Relaxed structures: C2/m Gd3BiO3(100) on F-43m TiCoSb(110)

1 cell of Gd3BiO3(100) on 2 of TiCoSb(110), with [010] along [1-10]; the film is strained by +4.9% and −1.0% in the plane and −2.6% along its normal. The learned potential PET-MAD placed the film on the substrate, for up to three pairs of terminations. DFT then relaxed up to 6 Å on each side of the interface, with the rest of the substrate held and the rest of the film rigid, and the same atoms of each slab alone.

The strained slab of C2/m Gd3BiO3(100) alone (8 Bi, 24 Gd and 24 O atoms), relaxed in r2SCAN+rVV10:
56
Lattice="4.1292 0 0 0 11.679 0 0 0 34.56" pbc="T T F"
O 0.018 0.271 6.803
Bi 2.078 5.333 7.211
Gd 0.018 2.476 7.429
Gd 0.017 7.802 7.503
Gd 2.082 11.314 7.566
O 2.082 8.937 7.759
O 2.082 1.808 8.095
O 0.017 3.076 9.537
O 0.017 7.594 9.72
Gd 0.018 5.247 9.921
Gd 2.082 8.675 10.114
Bi 0.018 11.176 10.249
Gd 2.082 2.371 10.294
O 2.082 4.811 10.885
O 2.083 8.646 12.389
Bi 0.017 2.301 12.994
Gd 2.082 10.997 12.984
Gd 2.083 4.87 13.109
O 0.016 5.883 13.411
Gd 0.017 8.21 13.382
O 0.019 10.338 13.791
O 2.082 0.01 15.132
Gd 2.083 2.137 15.534
O 2.083 4.462 15.5
Gd 0.017 5.478 15.807
Bi 2.086 8.05 15.919
Gd 0.016 11.03 15.938
O 0.018 1.706 16.529
O 0.019 5.519 18.03
Gd 0.017 7.87 18.625
Bi 2.081 10.853 18.635
Gd 0.018 1.743 18.751
Gd 2.082 5.083 19.023
O 2.081 2.756 19.053
O 2.083 7.211 19.433
O 0.018 8.562 20.774
O 0.019 1.335 21.142
Gd 0.018 10.689 21.176
Gd 2.081 2.351 21.448
Bi 0.021 4.924 21.561
Gd 2.08 7.903 21.579
O 2.083 10.258 22.17
O 2.083 2.396 23.673
Gd 2.081 4.836 24.207
Bi 0.018 7.735 24.254
Gd 2.082 10.214 24.382
Gd 0.015 1.988 24.639
O 0.016 11.311 24.82
O 0.019 4.138 24.976
O 2.081 5.434 26.401
O 2.083 9.933 26.727
Gd 2.082 7.594 26.88
Gd 0.016 4.847 27.039
Gd 0.016 11.009 27.002
Bi 2.087 1.876 27.43
O 0.018 7.01 27.63
